Relaxed structures from a DFT study of these cases:
- an O vacancy with 2 N in place of 2 O beside it near the interface of amorphous Al2O3 on amorphous InGaZnO4
- an O vacancy near the interface of amorphous Al2O3 on amorphous InGaZnO4

They can include metastable forms and reference structures, such as a clean host or a free molecule. Learned potentials proposed many of the starting structures, and made any amorphous part.

A periodic cell (Al52Ga20In20N2O155Zn20, charge +2), relaxed in r2SCAN:
269
Lattice="11 0 0 0 11 0 0 0 25.6374" pbc="T T T"
O 7.521 9.476 0.245
O 0.256 9.913 0.181
Ga 8.25 3.691 0.316
In 2.542 3.92 0.439
O 5.517 7.143 0.384
Zn 6.935 0.278 0.661
Zn 3.602 0.528 0.668
Ga 5.657 5.307 0.983
O 8.853 5.305 1.028
In 9.384 9.097 1.026
O 5.963 3.285 1.107
In 3.49 7.465 1.115
O 1.334 7.715 1.142
In 10.872 6.116 1.16
O 3.805 5.337 1.302
O 3.171 2.202 1.633
O 9.118 2.629 1.585
Zn 0.012 2.887 1.635
O 0.453 0.961 1.702
O 3.298 9.864 1.656
Zn 1.423 9.667 1.79
O 0.899 4.497 2.152
O 5.792 0.335 2.32
O 8.76 10.645 2.377
Ga 5.749 2.173 2.5
O 9.595 7.519 2.485
O 6.343 5.655 2.765
Zn 8.358 5.819 2.899
Ga 10.336 0.334 3.01
O 4.287 7.712 3.073
Ga 2.87 2.06 3.423
O 0.335 9.73 3.427
Zn 8.867 2.921 3.479
In 4.21 9.907 3.529
O 7.134 2.171 3.742
O 1.036 6.718 3.708
O 4.608 2.757 3.854
Zn 4.984 4.765 3.902
Ga 10.682 7.959 3.914
Ga 1.313 4.876 3.959
In 7.35 10.957 4.042
O 1.571 3.003 4.234
O 9.339 4.617 4.192
Zn 2.852 7.13 4.262
In 5.995 7.384 4.332
O 2.916 0.471 4.385
O 10.064 1.482 4.415
O 3.202 5.202 4.545
O 5.975 9.462 4.468
O 7.897 6.95 4.968
Zn 1.464 10.108 5.002
O 2.933 8.877 5.078
Ga 5.897 2.529 5.395
O 8.704 10.018 5.369
O 6.244 4.36 5.455
Zn 0.232 2.871 5.647
O 10.632 8.122 5.704
O 6.8 1.01 5.897
O 0.883 4.869 5.905
In 8.306 5.064 5.922
O 5.03 6.897 6.167
In 9.712 0.496 6.358
Zn 3.016 0.964 6.444
In 2.868 4.117 6.396
O 4.354 2.419 6.516
In 8.674 8.245 6.548
O 0.678 10.704 6.635
Zn 0.332 6.548 6.685
In 3.732 8.295 6.946
O 1.716 2.396 7.022
O 9.918 2.509 7.055
O 4.224 10.516 7.175
O 9.43 6.336 7.327
Zn 5.709 5.457 7.376
O 1.72 7.72 7.512
In 6.451 10.864 7.558
O 7.511 4.44 7.786
O 7.061 8.859 7.759
Ga 0.809 9.3 7.842
O 4.094 4.537 7.997
O 8.523 0.387 8.118
In 8.225 2.562 8.458
Ga 4.592 2.756 8.461
O 6.219 1.828 8.563
In 0.48 2.759 8.714
O 10.178 9.045 8.697
Zn 8.682 5.54 8.993
O 4.119 8.473 9.005
Ga 3.864 10.496 9.013
O 2.013 9.957 9.122
O 6.037 6.187 9.282
O 3.535 1.378 9.371
O 9.689 3.808 9.5
In 6.166 8.22 9.525
O 5.656 10.367 9.83
O 0.082 1.095 9.912
O 1.881 3.75 9.881
In 9.418 10.9 9.953
Zn 2.477 8.049 10.074
Ga 10.181 7.9 10.212
O 4.859 3.434 10.306
O 8.592 6.963 10.319
Zn 6.259 1.359 10.501
O 8.213 1.6 10.546
Ga 4.989 5.256 10.498
O 0.795 7.082 10.469
Zn 1.634 0.117 10.593
Ga 3.139 2.745 10.906
O 3.472 6.411 10.898
In 1.627 5.297 11.328
O 9.876 9.403 11.354
In 9.452 3.075 11.491
O 2.772 9.587 11.631
Zn 4.603 10.297 11.822
O 2.253 1.403 11.866
Zn 7.708 6.368 12.043
O 5.355 1.017 12.114
O 5.773 5.893 12.104
O 0.022 4.299 12.199
O 3.095 4.008 12.336
O 5.531 8.662 12.342
O 8.168 4.492 12.368
Ga 4.436 7.102 12.421
O 10.137 1.539 12.853
Ga 0.943 1.327 13.127
Ga 9.731 8.904 13.14
O 8.106 7.94 13.249
Ga 2.146 9.152 13.343
O 0.448 8.188 13.464
O 3.134 7.5 13.564
Ga 6.064 1.327 13.769
Al 0.19 4.175 13.924
Ga 6.573 8.82 13.944
Zn 3.254 3.099 13.962
O 1.263 10.766 13.989
O 7.599 2.366 14.093
Al 8.02 4.112 14.055
O 1.198 2.743 14.309
O 1.164 5.517 14.374
O 9.373 10.074 14.484
N 6.536 10.665 14.602
In 9.271 1.169 14.77
N 4.707 2.078 14.809
O 9.642 4.047 14.774
O 7.322 5.524 14.948
Al 0.59 7.109 14.88
O 3.042 9.397 15.091
O 5.599 7.734 15.246
O 3.969 5.855 15.418
Al 3.563 7.667 15.404
O 10.015 7.428 15.594
Al 5.668 5.77 15.749
Al 1.815 10.499 15.725
O 2.899 3.597 15.922
Al 2.276 5.317 16.027
Al 8.482 6.621 16.017
O 1.896 7.157 16.037
Al 9.529 9.299 16.128
Al 1.284 2.6 16.222
O 2.177 1.091 16.326
O 10.5 1.99 16.296
O 7.935 8.357 16.328
O 0.286 9.798 16.445
Al 4.426 2.898 16.487
Al 6.586 10.95 16.465
O 8.401 0.036 16.61
O 5.698 4.12 16.617
O 0.612 4.314 16.591
Al 9.852 3.722 16.661
O 8.148 2.922 16.955
Al 6.25 8.159 17.005
O 5.454 9.797 17.026
O 8.89 5.255 17.101
O 6.597 6.35 17.286
Al 7.264 4.395 17.45
O 4.024 7.75 17.404
O 2.596 10.194 17.7
Al 8.199 1.401 17.79
O 6.475 1.037 17.933
O 4.13 2.016 17.947
O 2.552 5.321 17.864
Al 4.072 9.386 18.006
Al 0.866 9.601 18.148
Al 2.543 1.055 18.232
O 1.443 2.56 18.197
Al 2.757 6.949 18.424
Al 1.128 4.4 18.488
O 10.133 3.482 18.552
O 1.342 7.981 18.67
O 10.125 9.119 18.654
O 6.648 8.383 18.752
O 0.774 0.244 18.944
Al 10.864 1.895 18.945
O 0.047 5.752 18.911
O 9.28 0.961 19.057
Al 7.157 6.709 19.132
O 7.422 4.698 19.209
Al 9.401 5.033 19.249
Al 5.154 1.498 19.334
O 8.878 6.806 19.35
Al 10.623 7.436 19.306
O 4.49 9.33 19.729
Al 9.421 10.314 19.739
O 3.419 0.75 19.886
Al 6.287 9.618 20.001
O 3.469 6.751 20.075
O 1.816 4.256 20.294
O 5.957 2.796 20.375
O 5.955 6.312 20.365
O 5.966 0.367 20.5
O 7.974 9.848 20.488
O 0.396 1.922 20.652
Al 6.125 4.561 20.721
Al 0.844 0.187 20.834
O 1.839 9.701 20.799
O 9.72 4.695 20.974
Al 3.535 10.235 20.971
Al 2.882 5.433 21.051
O 10.981 7.457 21.05
Al 4.852 7.473 21.179
O 10.287 10.458 21.226
Al 1.305 3.078 21.5
O 4.326 4.518 21.606
O 6.144 8.722 21.602
Al 6.655 1.635 21.682
Al 10.995 5.773 21.836
Al 1.542 8.141 21.777
O 3.484 8.468 22.034
O 1.786 6.301 22.143
O 8.263 2.356 22.213
Al 7.615 9.563 22.187
O 7.125 4.83 22.25
Al 8.808 4.207 22.408
O 2.652 2.428 22.48
O 1.023 0.344 22.627
O 3.924 10.997 22.638
O 0.471 4.056 22.657
Al 4.135 3.285 22.843
O 7.003 0.097 22.925
O 5.593 2.291 23.034
O 5.009 6.702 23.023
Al 10.566 10.209 22.977
O 9.71 5.908 23.122
O 9.035 9.065 23.107
Al 2.499 0.838 23.297
O 0.701 8.787 23.301
Al 6.457 5.828 23.561
Al 4.073 8.085 23.645
Al 5.373 10.947 23.681
Al 8.716 1.744 23.83
Al 9.214 7.422 23.804
O 7.473 7.193 24.134
O 9.989 0.559 24.212
O 9.31 3.53 24.19
Al 0.078 3.969 24.332
O 5.31 9.239 24.257
O 4.049 3.471 24.609
O 2.795 8.028 24.797
Al 5.726 2.708 24.938
O 6.522 4.647 24.922
O 2.2 0.536 24.968
Al 0.998 8.348 25.022
O 7.499 1.989 25.127
O 5.216 0.869 25.206
O 0.963 5.192 25.209
Al 6.501 8.281 25.163
O 0.641 2.606 25.32
O 10.204 7.634 25.262
Al 0.475 0.758 25.47

A periodic cell (Al52Ga20In20N2O155Zn20, charge +2), relaxed in r2SCAN:
269
Lattice="11 0 0 0 11 0 0 0 25.6374" pbc="T T T"
O 7.603 9.516 0.213
O 0.303 9.944 0.243
Ga 8.324 3.754 0.295
In 2.605 3.962 0.493
O 5.725 7.221 0.645
Zn 6.965 0.28 0.683
Zn 3.584 0.542 0.659
In 9.433 9.115 1.042
Ga 5.717 5.33 1.057
O 9.015 5.329 1.054
In 3.607 7.542 1.073
O 1.424 7.743 1.136
O 5.879 3.248 1.169
In 10.984 6.166 1.156
O 3.865 5.406 1.332
O 3.121 2.203 1.639
O 9.075 2.666 1.624
Zn 10.974 2.915 1.628
O 3.336 9.845 1.613
O 0.42 0.994 1.752
Zn 1.461 9.656 1.86
O 0.941 4.475 2.169
O 5.814 0.288 2.348
Ga 5.743 2.122 2.549
O 9.62 7.558 2.513
O 8.778 10.611 2.489
O 6.399 5.605 2.85
Zn 8.434 5.827 2.873
Ga 10.355 0.336 3.079
O 4.303 7.743 3.098
Ga 2.817 2.019 3.424
Zn 8.796 2.889 3.508
O 0.359 9.74 3.501
In 4.23 9.918 3.513
O 0.997 6.721 3.693
O 7.099 2.088 3.835
O 4.564 2.697 3.881
Zn 4.943 4.734 3.905
Ga 1.299 4.88 3.957
Ga 10.685 7.989 3.968
In 7.361 10.948 4.136
O 2.857 0.381 4.218
O 9.299 4.577 4.223
Zn 2.828 7.133 4.205
In 6.018 7.389 4.295
O 1.623 3.009 4.366
O 10.052 1.457 4.513
O 3.164 5.213 4.535
O 5.958 9.48 4.569
O 7.911 6.987 4.991
O 2.874 8.828 5.106
Zn 1.525 10.19 5.059
Ga 5.72 2.468 5.468
O 6.123 4.287 5.469
Zn 0.089 2.917 5.627
O 8.646 10.065 5.578
O 10.614 8.124 5.776
O 0.789 4.878 5.875
In 8.19 5.079 5.879
O 6.766 1.082 6.096
O 5.053 6.866 6.124
In 2.741 4.014 6.313
In 9.707 0.508 6.521
O 4.138 2.322 6.554
In 8.652 8.217 6.637
Zn 0.236 6.505 6.71
O 0.73 10.715 6.77
In 3.794 8.28 6.893
Zn 2.733 0.925 7.022
O 9.729 2.571 7.051
O 1.449 2.477 7.171
O 4.1 10.392 7.24
Zn 5.553 5.416 7.357
O 9.36 6.271 7.397
O 1.678 7.651 7.617
In 6.319 10.768 7.612
O 7.351 4.483 7.703
O 7.042 8.786 7.845
Ga 0.747 9.254 7.931
O 3.908 4.524 7.961
In 7.942 2.575 8.236
O 8.378 0.456 8.327
Ga 4.313 2.75 8.511
O 6.009 1.941 8.665
O 10.057 9.015 8.688
In 0.155 2.976 8.778
Zn 8.4 5.501 9.009
O 4.108 8.302 9.006
O 3.259 1.174 9.081
Ga 3.794 10.215 9.139
O 5.93 6.063 9.305
O 1.893 9.802 9.34
Zn 2.266 7.46 9.523
O 9.223 3.649 9.616
In 6.232 8.123 9.652
O 5.623 10.361 9.67
O 10.746 1.229 9.938
O 1.564 3.875 10.004
Zn 1.55 0.541 10.083
In 9.212 10.857 10.134
Ga 9.959 7.835 10.179
O 4.423 3.418 10.347
O 8.351 6.912 10.339
Zn 5.834 1.216 10.415
Ga 4.761 5.238 10.449
O 0.506 6.904 10.393
O 3.282 6.402 10.787
Ga 2.803 3.011 11.187
O 7.814 1.168 11.31
O 9.744 9.296 11.376
In 9.271 2.763 11.58
In 1.09 5.295 11.604
O 2.142 1.381 11.689
O 5.914 8.343 11.837
Ga 4.212 7.595 11.916
O 3.33 9.361 11.89
O 5.131 1.219 12.146
O 5.486 5.714 12.149
Zn 7.519 6.087 12.076
O 10.956 3.596 12.287
O 2.712 4.239 12.541
O 8.007 4.202 12.521
Zn 4.684 10.438 12.716
Ga 6.774 1.016 12.949
O 10.034 1.112 12.97
Ga 0.924 1.258 13.034
Ga 9.789 8.817 13.167
O 8.31 7.63 13.253
Ga 2.191 9.08 13.331
Zn 4.028 5.232 13.413
O 0.559 8.174 13.432
O 3.349 7.255 13.484
Ga 6.741 8.536 13.631
O 0.423 5.577 13.65
N 6.416 10.367 13.875
O 1.508 10.742 13.921
Al 0.094 3.913 14.083
Al 7.876 3.926 14.231
O 6.878 2.362 14.339
O 1.041 2.455 14.378
Al 0.631 6.907 14.699
O 9.629 9.827 14.659
O 9.475 3.506 14.872
In 9.696 0.895 15.031
O 7.471 5.48 14.999
O 3.183 9.242 14.999
O 5.812 7.676 15.168
N 5.801 1.776 15.315
O 4.231 5.707 15.327
Al 3.733 7.544 15.299
Al 6.388 0.051 15.623
O 2.056 6.768 15.675
O 10.263 7.195 15.738
Al 2.071 10.464 15.653
O 3.16 3.463 15.829
Al 5.902 5.832 15.866
O 0.707 4.269 16.043
Al 1.547 2.552 16.103
Al 2.508 5.076 16.11
Al 8.625 6.522 16.103
Al 9.944 8.948 16.211
O 8.063 0.263 16.261
O 2.398 1.035 16.278
O 8.264 8.3 16.334
Al 4.738 2.863 16.373
O 0.59 9.709 16.368
O 10.713 1.86 16.61
Al 9.914 3.55 16.726
O 5.615 9.858 16.704
O 5.839 4.233 16.762
Al 6.612 8.347 16.878
O 8.98 5.108 17.137
O 8.175 2.785 17.267
O 6.814 6.507 17.293
O 4.048 7.709 17.253
Al 7.372 4.283 17.631
O 2.844 10.185 17.637
Al 7.993 1.139 17.806
Al 4.324 9.366 17.827
O 4.428 1.967 17.858
O 2.587 5.266 17.859
Al 2.764 1.104 18.121
O 1.669 2.633 18.062
Al 1.114 9.629 18.075
Al 2.833 6.927 18.343
O 10.246 9.12 18.449
O 10.412 3.537 18.522
O 1.458 7.985 18.542
O 6.569 0.535 18.638
Al 10.992 1.804 18.646
Al 1.238 4.34 18.674
O 6.793 8.57 18.669
O 0.988 0.236 18.82
O 9.421 0.828 18.783
O 0.181 5.777 18.85
Al 7.276 6.855 19.113
Al 9.527 5.083 19.217
Al 10.78 7.462 19.238
O 7.543 4.791 19.305
O 9.017 6.88 19.267
Al 5.218 1.553 19.438
O 4.622 9.384 19.62
Al 9.552 10.294 19.637
O 3.46 0.933 19.835
Al 6.453 10.002 19.804
O 3.531 6.776 19.951
O 6.02 6.438 20.306
O 0.535 1.943 20.438
O 6.067 2.85 20.422
O 1.933 4.293 20.365
O 8.074 10.172 20.504
Al 1.038 0.225 20.717
Al 6.216 4.672 20.776
Al 4.908 7.802 20.75
O 2.153 9.808 20.834
O 5.653 0.397 20.87
O 9.832 4.761 20.938
Al 3.838 10.53 20.931
O 0.183 7.512 20.967
Al 3.013 5.521 21.078
O 10.531 10.353 21.054
O 6.263 8.818 21.449
Al 1.35 3.035 21.489
O 4.444 4.61 21.627
Al 6.657 1.709 21.808
Al 0.117 5.828 21.82
Al 1.729 8.219 21.77
O 3.67 8.277 22.006
Al 7.653 9.649 22.142
O 8.322 2.379 22.234
O 1.882 6.325 22.168
O 7.247 4.9 22.287
Al 8.932 4.233 22.389
O 1.046 0.5 22.525
O 2.745 2.486 22.493
O 0.478 4.008 22.641
O 3.928 10.98 22.742
Al 4.193 3.406 22.911
Al 10.661 10.266 22.863
O 7.053 0.142 23.008
O 9.118 9.105 22.989
O 5.661 2.437 23.115
O 9.838 5.978 23.087
Al 2.518 0.883 23.302
O 0.822 8.89 23.269
O 5.074 6.473 23.588
Al 4.189 7.94 23.637
Al 6.627 5.788 23.703
Al 5.406 10.867 23.733
Al 9.322 7.491 23.769
Al 8.74 1.74 23.855
O 10.043 0.558 24.174
O 9.353 3.568 24.2
O 7.623 7.195 24.198
O 5.404 9.16 24.238
Al 0.137 3.965 24.337
O 4.096 3.507 24.68
O 2.872 8.083 24.769
O 2.179 0.558 24.959
Al 5.751 2.68 25.013
Al 1.085 8.427 25.012
O 6.72 4.631 25.088
O 5.236 0.843 25.224
O 7.54 1.983 25.17
O 1.041 5.177 25.213
O 10.311 7.694 25.23
Al 6.593 8.253 25.195
O 0.615 2.604 25.355
Al 0.475 0.771 25.5

A periodic cell (Al52Ga20In20N2O155Zn20, charge +4, net moment 2 μB), relaxed in HSE06:
269
Lattice="11 0 0 0 11 0 0 0 25.6374" pbc="T T T"
O 7.591 9.482 0.192
O 0.287 9.923 0.203
Ga 8.313 3.711 0.294
In 2.6 3.932 0.496
Zn 6.953 0.262 0.588
O 5.681 7.215 0.615
Zn 3.585 0.551 0.65
Ga 5.705 5.322 1.022
O 9.024 5.287 1.006
In 9.427 9.073 0.969
In 10.975 6.136 1.115
In 3.582 7.493 1.069
O 1.415 7.72 1.123
O 5.912 3.223 1.174
O 3.86 5.368 1.341
Zn 10.946 2.911 1.616
O 0.409 0.981 1.717
O 3.114 2.188 1.675
O 9.04 2.656 1.671
O 3.281 9.925 1.7
Zn 1.417 9.639 1.816
O 0.908 4.482 2.176
O 5.849 0.282 2.277
O 9.595 7.531 2.448
O 8.808 10.55 2.429
Ga 5.746 2.095 2.546
O 6.364 5.636 2.81
Zn 8.398 5.783 2.796
Ga 10.343 0.338 3.03
O 4.22 7.738 3.094
Ga 2.83 2.04 3.46
O 0.323 9.729 3.462
Zn 8.754 2.846 3.562
In 4.098 9.908 3.579
O 0.951 6.715 3.733
Zn 4.889 4.73 3.835
O 7.053 1.962 3.918
O 4.587 2.698 3.877
Ga 10.623 7.974 3.909
In 7.326 10.803 3.905
Ga 1.268 4.877 3.969
O 9.201 4.586 4.201
Zn 2.77 7.128 4.214
O 1.597 3.022 4.338
In 5.942 7.38 4.26
O 2.83 0.47 4.465
O 10.037 1.44 4.475
O 5.866 9.489 4.507
O 3.14 5.211 4.563
O 7.819 7.062 4.984
O 2.793 8.864 5.097
Zn 1.343 10.135 5.087
O 6.125 4.397 5.404
Ga 5.852 2.568 5.454
Zn 0.161 2.857 5.648
O 8.399 10.137 5.584
O 10.491 8.17 5.704
In 8.157 5.168 5.848
O 0.79 4.897 5.91
O 4.997 6.921 6.123
In 9.541 0.558 6.446
O 6.989 1.483 6.437
In 2.746 4.101 6.375
Zn 2.923 0.99 6.529
O 4.263 2.429 6.535
In 8.544 8.273 6.584
Zn 0.183 6.57 6.659
O 0.498 10.703 6.723
In 3.747 8.346 6.846
O 1.572 2.453 7.133
O 9.805 2.572 7.055
O 4.219 10.496 7.159
Zn 5.541 5.448 7.325
O 9.301 6.361 7.351
O 1.594 7.729 7.6
O 7.339 4.539 7.677
In 6.378 10.931 7.711
O 7.023 8.93 7.894
Ga 0.66 9.319 7.931
O 3.937 4.519 8.046
In 7.917 2.609 8.146
O 8.413 0.491 8.383
Ga 4.313 2.715 8.484
In 0.171 2.927 8.717
O 6.017 1.97 8.835
O 10.035 9.052 8.8
O 4.011 8.389 8.904
Zn 8.468 5.498 8.967
Ga 3.725 10.348 8.986
O 3.292 1.243 9.135
O 1.865 9.919 9.245
O 5.897 6.154 9.296
Zn 2.221 7.557 9.533
O 9.226 3.631 9.572
In 6.06 8.191 9.551
O 5.455 10.356 9.823
O 10.749 1.284 10.03
O 1.507 3.883 9.986
Zn 1.567 0.615 10.074
In 9.294 10.819 10.1
Ga 9.938 7.832 10.245
O 4.449 3.411 10.441
Ga 4.724 5.265 10.384
O 8.41 6.81 10.381
O 0.512 6.945 10.448
Zn 5.758 1.7 10.659
O 3.278 6.414 10.723
Ga 2.731 3.064 11.157
O 7.896 1.158 11.336
O 9.676 9.287 11.44
In 9.328 2.754 11.521
In 1.036 5.32 11.616
O 2.182 1.408 11.712
O 3.16 9.198 11.777
Zn 4.717 10.295 11.756
Zn 7.556 6.016 12.023
Ga 4.172 7.513 11.953
O 5.787 8.52 11.998
O 5.458 5.809 12.107
O 5.326 0.978 12.345
O 10.945 3.614 12.311
O 7.958 4.112 12.523
O 2.673 4.285 12.514
Ga 7.041 0.786 12.925
O 10.061 1.113 13.048
Ga 0.956 1.262 13.048
Ga 9.776 8.774 13.211
O 8.294 7.572 13.259
Ga 2.198 9.096 13.341
Zn 4.003 5.234 13.411
O 3.325 7.215 13.521
O 0.551 8.189 13.488
O 0.39 5.584 13.68
Ga 6.722 8.412 13.683
O 1.506 10.745 13.947
Al 0.099 3.911 14.105
N 6.924 10.303 14.095
Al 7.92 3.942 14.238
O 6.84 2.299 14.407
O 1.052 2.456 14.398
Al 0.628 6.91 14.73
O 9.551 9.787 14.706
O 9.48 3.507 14.903
O 7.475 5.466 15.012
O 3.169 9.21 15.007
In 9.874 0.812 15.095
O 5.808 7.644 15.192
N 5.969 1.792 15.332
O 4.233 5.68 15.337
Al 3.701 7.516 15.319
O 2.049 6.744 15.709
Al 2.097 10.453 15.671
O 3.18 3.447 15.814
O 10.263 7.205 15.776
Al 6.569 10.989 15.828
Al 5.9 5.802 15.87
Al 1.555 2.542 16.125
O 0.731 4.257 16.056
Al 2.5 5.059 16.124
Al 8.639 6.51 16.124
O 2.428 1.034 16.28
Al 9.925 8.934 16.29
O 8.192 0.316 16.377
Al 4.71 2.893 16.438
O 8.236 8.269 16.367
O 0.562 9.759 16.366
O 10.748 1.864 16.644
O 5.868 4.188 16.742
O 5.637 9.813 16.719
Al 9.93 3.545 16.751
Al 6.588 8.263 16.926
O 9.004 5.104 17.148
O 8.176 2.805 17.311
O 6.808 6.438 17.314
O 4.064 7.689 17.257
Al 7.388 4.323 17.648
O 2.85 10.163 17.604
O 4.473 1.922 17.844
Al 4.321 9.341 17.841
Al 8.073 1.188 17.922
O 2.615 5.244 17.868
Al 2.774 1.079 18.13
O 1.71 2.63 18.072
Al 1.119 9.629 18.066
Al 2.833 6.912 18.35
O 10.242 9.118 18.417
O 10.445 3.532 18.533
O 1.461 7.984 18.52
O 6.598 0.524 18.604
Al 0.044 1.81 18.684
Al 1.261 4.334 18.691
O 6.776 8.512 18.692
O 1.024 0.23 18.821
O 0.206 5.77 18.844
O 9.483 0.849 18.866
Al 9.556 5.081 19.227
Al 7.292 6.813 19.162
Al 10.798 7.448 19.235
O 7.556 4.803 19.323
O 9.037 6.872 19.26
Al 5.244 1.527 19.446
O 4.628 9.375 19.615
Al 9.577 10.277 19.649
O 3.498 0.911 19.814
Al 6.46 9.965 19.816
O 3.537 6.769 19.952
O 6.021 6.416 20.337
O 0.586 1.929 20.45
O 6.08 2.837 20.413
O 1.948 4.291 20.374
O 8.089 10.143 20.485
Al 1.054 0.206 20.732
Al 6.211 4.652 20.804
Al 4.916 7.786 20.76
O 2.168 9.796 20.822
O 5.685 0.383 20.851
O 9.852 4.75 20.936
Al 3.848 10.512 20.924
O 0.203 7.497 20.955
Al 3.026 5.519 21.09
O 10.555 10.321 21.054
O 6.271 8.818 21.433
Al 1.372 3.036 21.5
O 4.446 4.592 21.639
Al 6.671 1.706 21.812
Al 0.134 5.815 21.82
Al 1.738 8.207 21.763
O 3.676 8.271 22.002
Al 7.662 9.646 22.135
O 8.331 2.376 22.22
O 1.892 6.323 22.17
O 7.255 4.884 22.294
Al 8.945 4.236 22.389
O 1.054 0.475 22.529
O 2.75 2.473 22.503
O 0.491 4.008 22.639
O 3.934 10.979 22.716
Al 4.194 3.39 22.923
Al 10.672 10.245 22.865
O 7.058 0.136 22.991
O 9.121 9.091 22.98
O 5.665 2.429 23.11
O 9.838 5.961 23.068
Al 2.524 0.866 23.298
O 0.833 8.87 23.256
O 5.085 6.481 23.574
Al 4.189 7.94 23.636
Al 6.625 5.775 23.699
Al 9.318 7.471 23.746
Al 5.408 10.867 23.703
Al 8.761 1.747 23.834
O 10.047 0.551 24.155
O 9.362 3.554 24.189
O 7.625 7.176 24.194
O 5.405 9.163 24.213
Al 0.143 3.948 24.33
O 4.098 3.488 24.691
O 2.883 8.086 24.784
O 2.183 0.55 24.953
Al 5.758 2.674 25.005
Al 1.088 8.407 24.991
O 7.553 1.977 25.146
O 6.7 4.615 25.084
O 5.231 0.838 25.195
O 1.06 5.144 25.213
O 10.323 7.664 25.197
Al 6.572 8.233 25.167
O 0.61 2.592 25.353
Al 0.474 0.761 25.476
